Relaxed point defects in Ba2AgBiO6 (Fm-3m)

Each is one defect in a periodic cell, named by the atoms that it adds and removes. Nearby atoms may have rearranged, and its site needn't be the most stable one. Unless it was free, the lattice is the bulk crystal's, which may come from another functional.

One O vacancy (Ag6Ba12Bi6O35), relaxed in r2SCAN:
59
Lattice="8.4346 -4.2173 4.2173 8.4346 4.2173 -4.2173 -4.2173 4.2173 8.4346" pbc="T T T"
Ba 6.374 2.16 -2.16
O 8.524 4.204 -2.15
Ba 10.55 2.02 -2.02
O 6.285 0.102 -0.102
O 14.677 0.073 -0.073
Ag 0.138 -0.001 0.001
Bi 4.266 0.004 -0.004
Ag 8.441 0 0
O 10.558 -0.029 0.029
Bi 12.652 0.002 -0.002
O 3.918 2.056 0.021
O 8.514 2.125 0.007
O 12.54 2.123 0.008
O 6.348 4.112 0.007
Bi 8.452 4.214 -0.009
Ba 10.549 -2.029 2.029
Ba 6.324 6.227 2.023
Ba 6.342 -2.144 2.144
O 4.081 -0.028 2.086
O 8.376 -0.027 2.119
O 12.689 -0.006 2.107
Ba 6.367 2.108 2.138
Ba 10.557 2.136 2.135
O 4.152 4.227 2.116
O 8.488 4.229 2.123
Ba 2.106 2.194 2.207
O 6.315 4.185 4.112
O 8.66 -2.159 4.218
O 6.352 -0.137 4.227
Ag 4.206 -0.005 4.216
Bi 8.458 -0.023 4.212
Ag 12.634 -0.016 4.213
O 2.097 0.105 4.249
O 10.54 0.146 4.16
O -0.065 2.102 4.207
O 4.271 2.094 4.206
O 8.371 2.083 4.198
O 12.731 2.14 4.23
Bi 4.235 4.226 4.221
Ag 8.424 4.219 4.222
O 4.307 6.368 4.231
O 2.131 4.211 4.323
O 10.57 4.207 4.355
Ba 6.316 -2.105 6.317
O 8.514 -0.012 6.294
Ba 2.15 2.079 6.327
Ba 6.339 2.082 6.299
Ba 10.533 2.118 6.323
O 4.296 4.21 6.31
O 8.323 4.209 6.312
O 4.153 0.019 6.352
O -0.299 4.196 6.378
O 6.323 0.057 8.289
O 8.472 2.11 8.441
Bi 4.241 0.006 8.458
Ag 8.417 0.004 8.451
O -0.137 2.132 8.463
O 4.159 2.098 8.461
O 4.442 -0.001 10.594
